Relaxed structures: Mo2Ga2C

In Mo2Ga2C, one Mo atom in 16 was replaced by Al, Si or Zn. All runs used one cell of 40 atoms, in which the atoms and the lattice relaxed.

Al substituting for Mo in Mo2Ga2C (P63/mmc), 1 in 16, relaxed in r2SCAN:
{"group": "P3m1", "cell": {"a": 6.073, "c": 18.012}, "sites": [["Al", "1a", 0, 0, 0.071], ["C", "1b", "1/3", "2/3", 0.4996], ["C", "1b", "1/3", "2/3", 0.9989], ["C", "3d", 0.3259, 0.1629, 0.0013], ["C", "3d", 0.3333, 0.1666, 0.4996], ["Ga", "1a", 0, 0, 0.6813], ["Ga", "1a", 0, 0, 0.8173], ["Ga", "1c", "2/3", "1/3", 0.1809], ["Ga", "1c", "2/3", "1/3", 0.3176], ["Ga", "3d", 0.0018, 0.5009, 0.8174], ["Ga", "3d", 0.1669, 0.3339, 0.3191], ["Ga", "3d", 0.1743, 0.3485, 0.1832], ["Ga", "3d", 0.5001, 0.0002, 0.6809], ["Mo", "1a", 0, 0, 0.4335], ["Mo", "1c", "2/3", "1/3", 0.5656], ["Mo", "1c", "2/3", "1/3", 0.9371], ["Mo", "3d", 0.1637, 0.3273, 0.9342], ["Mo", "3d", 0.1666, 0.3333, 0.5654], ["Mo", "3d", 0.5002, 0.0005, 0.4339], ["Mo", "3d", 0.5021, 0.0041, 0.0639]]}

Al substituting for Mo in Mo2Ga2C (P63/mmc), 1 in 16, relaxed in PBEsol:
{"group": "P3m1", "cell": {"a": 6.017, "c": 18.032}, "sites": [["Al", "1a", 0, 0, 0.071], ["C", "1b", "1/3", "2/3", 0.4996], ["C", "1b", "1/3", "2/3", 0.9987], ["C", "3d", 0.3258, 0.1629, 0.0011], ["C", "3d", 0.3333, 0.1666, 0.4997], ["Ga", "1a", 0, 0, 0.6813], ["Ga", "1a", 0, 0, 0.8171], ["Ga", "1c", "2/3", "1/3", 0.181], ["Ga", "1c", "2/3", "1/3", 0.3175], ["Ga", "3d", 0.0012, 0.5006, 0.8174], ["Ga", "3d", 0.167, 0.334, 0.3191], ["Ga", "3d", 0.174, 0.348, 0.1834], ["Ga", "3d", 0.5001, 0.0002, 0.6811], ["Mo", "1a", 0, 0, 0.4335], ["Mo", "1c", "2/3", "1/3", 0.5656], ["Mo", "1c", "2/3", "1/3", 0.9373], ["Mo", "3d", 0.1639, 0.3278, 0.9342], ["Mo", "3d", 0.1666, 0.3333, 0.5654], ["Mo", "3d", 0.5003, 0.0006, 0.4339], ["Mo", "3d", 0.5018, 0.0036, 0.0639]]}

Al substituting for Mo in Mo2Ga2C (P63/mmc), 1 in 16, relaxed in r2SCAN+D3(BJ)-ATM:
{"group": "P3m1", "cell": {"a": 6.046, "c": 18.003}, "sites": [["Al", "1a", 0, 0, 0.0711], ["C", "1b", "1/3", "2/3", 0.4996], ["C", "1b", "1/3", "2/3", 0.9989], ["C", "3d", 0.3258, 0.1629, 0.0013], ["C", "3d", 0.3333, 0.1667, 0.4996], ["Ga", "1a", 0, 0, 0.6815], ["Ga", "1a", 0, 0, 0.8171], ["Ga", "1c", "2/3", "1/3", 0.1811], ["Ga", "1c", "2/3", "1/3", 0.3174], ["Ga", "3d", 0.0014, 0.5007, 0.8173], ["Ga", "3d", 0.1669, 0.3339, 0.3188], ["Ga", "3d", 0.1741, 0.3482, 0.1833], ["Ga", "3d", 0.5001, 0.0002, 0.6812], ["Mo", "1a", 0, 0, 0.4331], ["Mo", "1c", "2/3", "1/3", 0.5659], ["Mo", "1c", "2/3", "1/3", 0.9369], ["Mo", "3d", 0.1638, 0.3275, 0.9339], ["Mo", "3d", 0.1666, 0.3332, 0.5658], ["Mo", "3d", 0.5002, 0.0004, 0.4335], ["Mo", "3d", 0.502, 0.0039, 0.0643]]}

Al substituting for Mo in Mo2Ga2C (P63/mmc), 1 in 16, relaxed in HSE06:
{"group": "P3m1", "cell": {"a": 6.063, "c": 17.962}, "sites": [["Al", "1a", 0, 0, 0.0706], ["C", "1b", "1/3", "2/3", 0.4997], ["C", "1b", "1/3", "2/3", 0.9993], ["C", "3d", 0.3265, 0.1633, 0.0013], ["C", "3d", 0.3333, 0.1667, 0.4996], ["Ga", "1a", 0, 0, 0.6805], ["Ga", "1a", 0, 0, 0.8181], ["Ga", "1c", "2/3", "1/3", 0.1802], ["Ga", "1c", "2/3", "1/3", 0.3184], ["Ga", "3d", 0.0023, 0.5012, 0.8175], ["Ga", "3d", 0.1672, 0.3343, 0.3202], ["Ga", "3d", 0.1733, 0.3466, 0.1832], ["Ga", "3d", 0.5, 0.0001, 0.6798], ["Mo", "1a", 0, 0, 0.4348], ["Mo", "1c", "2/3", "1/3", 0.5643], ["Mo", "1c", "2/3", "1/3", 0.9375], ["Mo", "3d", 0.1634, 0.3268, 0.9353], ["Mo", "3d", 0.1665, 0.3331, 0.5641], ["Mo", "3d", 0.5002, 0.0003, 0.4352], ["Mo", "3d", 0.5022, 0.0045, 0.0627]]}

Al substituting for Mo in Mo2Ga2C (P63/mmc), 1 in 16, relaxed in HSEsol:
{"group": "P3m1", "cell": {"a": 6.008, "c": 17.889}, "sites": [["Al", "1a", 0, 0, 0.0711], ["C", "1b", "1/3", "2/3", 0.4995], ["C", "1b", "1/3", "2/3", 0.999], ["C", "3d", 0.3263, 0.1631, 0.0012], ["C", "3d", 0.3333, 0.1666, 0.4997], ["Ga", "1a", 0, 0, 0.6808], ["Ga", "1a", 0, 0, 0.8177], ["Ga", "1c", "2/3", "1/3", 0.1805], ["Ga", "1c", "2/3", "1/3", 0.318], ["Ga", "3d", 0.0022, 0.5011, 0.8173], ["Ga", "3d", 0.1668, 0.3336, 0.3198], ["Ga", "3d", 0.1748, 0.3495, 0.1835], ["Ga", "3d", 0.5, 0.0001, 0.6803], ["Mo", "1a", 0, 0, 0.4342], ["Mo", "1c", "2/3", "1/3", 0.565], ["Mo", "1c", "2/3", "1/3", 0.9371], ["Mo", "3d", 0.1636, 0.3271, 0.9348], ["Mo", "3d", 0.1667, 0.3334, 0.5648], ["Mo", "3d", 0.5003, 0.0007, 0.4345], ["Mo", "3d", 0.5021, 0.0043, 0.0633]]}

Si substituting for Mo in Mo2Ga2C (P63/mmc), 1 in 16, relaxed in r2SCAN:
{"group": "P3m1", "cell": {"a": 6.082, "c": 17.951}, "sites": [["C", "1b", "1/3", "2/3", 0.4994], ["C", "1b", "1/3", "2/3", 0.9986], ["C", "3d", 0.3137, 0.1569, 0.0049], ["C", "3d", 0.3333, 0.1666, 0.4993], ["Ga", "1a", 0, 0, 0.681], ["Ga", "1a", 0, 0, 0.8168], ["Ga", "1c", "2/3", "1/3", 0.1807], ["Ga", "1c", "2/3", "1/3", 0.3171], ["Ga", "3d", 0.1673, 0.3347, 0.3182], ["Ga", "3d", 0.1686, 0.3372, 0.1808], ["Ga", "3d", 0.5003, 0.0007, 0.6813], ["Ga", "3d", 0.5005, 0.0009, 0.8186], ["Mo", "1a", 0, 0, 0.4329], ["Mo", "1c", "2/3", "1/3", 0.5653], ["Mo", "1c", "2/3", "1/3", 0.9417], ["Mo", "3d", 0.1638, 0.3275, 0.9337], ["Mo", "3d", 0.1667, 0.3333, 0.5651], ["Mo", "3d", 0.5001, 0.0003, 0.4335], ["Mo", "3d", 0.5006, 0.0013, 0.064], ["Si", "1a", 0, 0, 0.0684]]}

Si substituting for Mo in Mo2Ga2C (P63/mmc), 1 in 16, relaxed in PBEsol:
{"group": "P3m1", "cell": {"a": 6.025, "c": 17.975}, "sites": [["C", "1b", "1/3", "2/3", 0.4994], ["C", "1b", "1/3", "2/3", 0.9983], ["C", "3d", 0.3141, 0.157, 0.0043], ["C", "3d", 0.3333, 0.1666, 0.4994], ["Ga", "1a", 0, 0, 0.6811], ["Ga", "1a", 0, 0, 0.8167], ["Ga", "1c", "2/3", "1/3", 0.1805], ["Ga", "1c", "2/3", "1/3", 0.3169], ["Ga", "3d", 0.1674, 0.3348, 0.3182], ["Ga", "3d", 0.1692, 0.3383, 0.1812], ["Ga", "3d", 0.5003, 0.0006, 0.6814], ["Ga", "3d", 0.5007, 0.0013, 0.8185], ["Mo", "1a", 0, 0, 0.4331], ["Mo", "1c", "2/3", "1/3", 0.5653], ["Mo", "1c", "2/3", "1/3", 0.9414], ["Mo", "3d", 0.1639, 0.3277, 0.9337], ["Mo", "3d", 0.1667, 0.3333, 0.5651], ["Mo", "3d", 0.5002, 0.0004, 0.4336], ["Mo", "3d", 0.5005, 0.001, 0.0638], ["Si", "1a", 0, 0, 0.0699]]}

Si substituting for Mo in Mo2Ga2C (P63/mmc), 1 in 16, relaxed in r2SCAN+D3(BJ)-ATM:
{"group": "P3m1", "cell": {"a": 6.053, "c": 17.943}, "sites": [["C", "1b", "1/3", "2/3", 0.4994], ["C", "1b", "1/3", "2/3", 0.9986], ["C", "3d", 0.3137, 0.1568, 0.0048], ["C", "3d", 0.3333, 0.1666, 0.4993], ["Ga", "1a", 0, 0, 0.6813], ["Ga", "1a", 0, 0, 0.8167], ["Ga", "1c", "2/3", "1/3", 0.1809], ["Ga", "1c", "2/3", "1/3", 0.3169], ["Ga", "3d", 0.1674, 0.3348, 0.3178], ["Ga", "3d", 0.1681, 0.3362, 0.1809], ["Ga", "3d", 0.5003, 0.0006, 0.6816], ["Ga", "3d", 0.5007, 0.0014, 0.8185], ["Mo", "1a", 0, 0, 0.4325], ["Mo", "1c", "2/3", "1/3", 0.5657], ["Mo", "1c", "2/3", "1/3", 0.9415], ["Mo", "3d", 0.1638, 0.3276, 0.9334], ["Mo", "3d", 0.1666, 0.3332, 0.5655], ["Mo", "3d", 0.5001, 0.0002, 0.4331], ["Mo", "3d", 0.5005, 0.0011, 0.0643], ["Si", "1a", 0, 0, 0.0689]]}

Si substituting for Mo in Mo2Ga2C (P63/mmc), 1 in 16, relaxed in HSE06:
{"group": "P3m1", "cell": {"a": 6.072, "c": 17.898}, "sites": [["C", "1b", "1/3", "2/3", 0.4993], ["C", "1b", "1/3", "2/3", 0.9991], ["C", "3d", 0.3157, 0.1579, 0.0044], ["C", "3d", 0.3333, 0.1667, 0.4993], ["Ga", "1a", 0, 0, 0.6803], ["Ga", "1a", 0, 0, 0.8177], ["Ga", "1c", "2/3", "1/3", 0.1801], ["Ga", "1c", "2/3", "1/3", 0.3179], ["Ga", "3d", 0.001, 0.5005, 0.8188], ["Ga", "3d", 0.1671, 0.3342, 0.3192], ["Ga", "3d", 0.1696, 0.3392, 0.1806], ["Ga", "3d", 0.5001, 0.0002, 0.6803], ["Mo", "1a", 0, 0, 0.4344], ["Mo", "1c", "2/3", "1/3", 0.5641], ["Mo", "1c", "2/3", "1/3", 0.942], ["Mo", "3d", 0.1636, 0.3272, 0.9349], ["Mo", "3d", 0.1667, 0.3334, 0.5638], ["Mo", "3d", 0.5002, 0.0003, 0.4348], ["Mo", "3d", 0.5007, 0.0015, 0.0631], ["Si", "1a", 0, 0, 0.0673]]}

Si substituting for Mo in Mo2Ga2C (P63/mmc), 1 in 16, relaxed in HSEsol:
{"group": "P3m1", "cell": {"a": 6.019, "c": 17.816}, "sites": [["C", "1b", "1/3", "2/3", 0.4992], ["C", "1b", "1/3", "2/3", 0.9989], ["C", "3d", 0.3157, 0.1578, 0.0043], ["C", "3d", 0.3333, 0.1666, 0.4993], ["Ga", "1a", 0, 0, 0.6806], ["Ga", "1a", 0, 0, 0.8174], ["Ga", "1c", "2/3", "1/3", 0.1803], ["Ga", "1c", "2/3", "1/3", 0.3175], ["Ga", "3d", 0.0006, 0.5003, 0.8186], ["Ga", "3d", 0.1671, 0.3342, 0.3188], ["Ga", "3d", 0.1693, 0.3387, 0.1808], ["Ga", "3d", 0.5001, 0.0003, 0.6807], ["Mo", "1a", 0, 0, 0.4337], ["Mo", "1c", "2/3", "1/3", 0.5647], ["Mo", "1c", "2/3", "1/3", 0.9416], ["Mo", "3d", 0.1637, 0.3273, 0.9345], ["Mo", "3d", 0.1667, 0.3335, 0.5644], ["Mo", "3d", 0.5002, 0.0005, 0.4341], ["Mo", "3d", 0.5007, 0.0013, 0.0636], ["Si", "1a", 0, 0, 0.0683]]}

Zn substituting for Mo in Mo2Ga2C (P63/mmc), 1 in 16, relaxed in r2SCAN:
{"group": "P3m1", "cell": {"a": 6.08, "c": 18.02}, "sites": [["C", "1b", "1/3", "2/3", 0.4992], ["C", "1b", "1/3", "2/3", 0.998], ["C", "3d", 0.3273, 0.1637, 0.0006], ["C", "3d", 0.3336, 0.1668, 0.4995], ["Ga", "1a", 0, 0, 0.6809], ["Ga", "1a", 0, 0, 0.8168], ["Ga", "1c", "2/3", "1/3", 0.1794], ["Ga", "1c", "2/3", "1/3", 0.3168], ["Ga", "3d", 0.0002, 0.5001, 0.6805], ["Ga", "3d", 0.0022, 0.5011, 0.8169], ["Ga", "3d", 0.1659, 0.3318, 0.3194], ["Ga", "3d", 0.1819, 0.3638, 0.1841], ["Mo", "1a", 0, 0, 0.4339], ["Mo", "1c", "2/3", "1/3", 0.5652], ["Mo", "1c", "2/3", "1/3", 0.9344], ["Mo", "3d", 0.1619, 0.3238, 0.9343], ["Mo", "3d", 0.1667, 0.3334, 0.565], ["Mo", "3d", 0.5004, 0.0008, 0.4337], ["Mo", "3d", 0.5036, 0.0071, 0.0617], ["Zn", "1a", 0, 0, 0.0884]]}

Zn substituting for Mo in Mo2Ga2C (P63/mmc), 1 in 16, relaxed in PBEsol:
{"group": "P3m1", "cell": {"a": 6.02, "c": 18.042}, "sites": [["C", "1b", "1/3", "2/3", 0.4993], ["C", "1b", "1/3", "2/3", 0.9979], ["C", "3d", 0.326, 0.163, 0.0006], ["C", "3d", 0.3336, 0.1668, 0.4996], ["Ga", "1a", 0, 0, 0.6811], ["Ga", "1a", 0, 0, 0.8167], ["Ga", "1c", "2/3", "1/3", 0.1797], ["Ga", "1c", "2/3", "1/3", 0.3168], ["Ga", "3d", 0, 0.5, 0.6808], ["Ga", "3d", 0.0016, 0.5008, 0.817], ["Ga", "3d", 0.1663, 0.3327, 0.3192], ["Ga", "3d", 0.1792, 0.3584, 0.184], ["Mo", "1a", 0, 0, 0.4338], ["Mo", "1c", "2/3", "1/3", 0.5653], ["Mo", "1c", "2/3", "1/3", 0.9352], ["Mo", "3d", 0.1624, 0.3247, 0.9342], ["Mo", "3d", 0.1667, 0.3334, 0.5651], ["Mo", "3d", 0.5004, 0.0009, 0.4338], ["Mo", "3d", 0.5031, 0.0063, 0.062], ["Zn", "1a", 0, 0, 0.0856]]}

Zn substituting for Mo in Mo2Ga2C (P63/mmc), 1 in 16, relaxed in r2SCAN+D3(BJ)-ATM:
{"group": "P3m1", "cell": {"a": 6.052, "c": 18.011}, "sites": [["C", "1b", "1/3", "2/3", 0.4992], ["C", "1b", "1/3", "2/3", 0.998], ["C", "3d", 0.327, 0.1635, 0.0006], ["C", "3d", 0.3336, 0.1668, 0.4995], ["Ga", "1a", 0, 0, 0.6811], ["Ga", "1a", 0, 0, 0.8167], ["Ga", "1c", "2/3", "1/3", 0.1796], ["Ga", "1c", "2/3", "1/3", 0.3165], ["Ga", "3d", 0.0001, 0.5001, 0.6808], ["Ga", "3d", 0.0019, 0.501, 0.8168], ["Ga", "3d", 0.1659, 0.3317, 0.3191], ["Ga", "3d", 0.1814, 0.3628, 0.1842], ["Mo", "1a", 0, 0, 0.4335], ["Mo", "1c", "2/3", "1/3", 0.5656], ["Mo", "1c", "2/3", "1/3", 0.9343], ["Mo", "3d", 0.162, 0.3241, 0.934], ["Mo", "3d", 0.1667, 0.3334, 0.5654], ["Mo", "3d", 0.5004, 0.0008, 0.4333], ["Mo", "3d", 0.5034, 0.0069, 0.0621], ["Zn", "1a", 0, 0, 0.0881]]}

Zn substituting for Mo in Mo2Ga2C (P63/mmc), 1 in 16, relaxed in HSE06:
{"group": "P3m1", "cell": {"a": 6.069, "c": 17.977}, "sites": [["C", "1b", "1/3", "2/3", 0.4993], ["C", "1b", "1/3", "2/3", 0.9983], ["C", "3d", 0.3281, 0.1641, 0.0004], ["C", "3d", 0.3335, 0.1667, 0.4996], ["Ga", "1a", 0, 0, 0.6803], ["Ga", "1a", 0, 0, 0.8177], ["Ga", "1c", "2/3", "1/3", 0.1788], ["Ga", "1c", "2/3", "1/3", 0.3177], ["Ga", "3d", 0.0002, 0.5001, 0.6797], ["Ga", "3d", 0.002, 0.501, 0.8172], ["Ga", "3d", 0.1663, 0.3326, 0.3205], ["Ga", "3d", 0.18, 0.36, 0.1841], ["Mo", "1a", 0, 0, 0.4353], ["Mo", "1c", "2/3", "1/3", 0.5639], ["Mo", "1c", "2/3", "1/3", 0.9349], ["Mo", "3d", 0.1619, 0.3238, 0.9351], ["Mo", "3d", 0.1667, 0.3334, 0.5637], ["Mo", "3d", 0.5004, 0.0008, 0.4353], ["Mo", "3d", 0.5035, 0.007, 0.0608], ["Zn", "1a", 0, 0, 0.0847]]}

Zn substituting for Mo in Mo2Ga2C (P63/mmc), 1 in 16, relaxed in HSEsol:
{"group": "P3m1", "cell": {"a": 6.014, "c": 17.893}, "sites": [["C", "1b", "1/3", "2/3", 0.4994], ["C", "1b", "1/3", "2/3", 0.9982], ["C", "3d", 0.3271, 0.1636, 0.0006], ["C", "3d", 0.3335, 0.1668, 0.4995], ["Ga", "1a", 0, 0, 0.6806], ["Ga", "1a", 0, 0, 0.8174], ["Ga", "1c", "2/3", "1/3", 0.1791], ["Ga", "1c", "2/3", "1/3", 0.3173], ["Ga", "3d", 0.0001, 0.5001, 0.6801], ["Ga", "3d", 0.0017, 0.5008, 0.8171], ["Ga", "3d", 0.1664, 0.3327, 0.3199], ["Ga", "3d", 0.18, 0.3601, 0.1841], ["Mo", "1a", 0, 0, 0.4345], ["Mo", "1c", "2/3", "1/3", 0.5646], ["Mo", "1c", "2/3", "1/3", 0.9349], ["Mo", "3d", 0.162, 0.324, 0.9347], ["Mo", "3d", 0.1666, 0.3332, 0.5644], ["Mo", "3d", 0.5003, 0.0007, 0.4345], ["Mo", "3d", 0.5034, 0.0067, 0.0613], ["Zn", "1a", 0, 0, 0.0851]]}
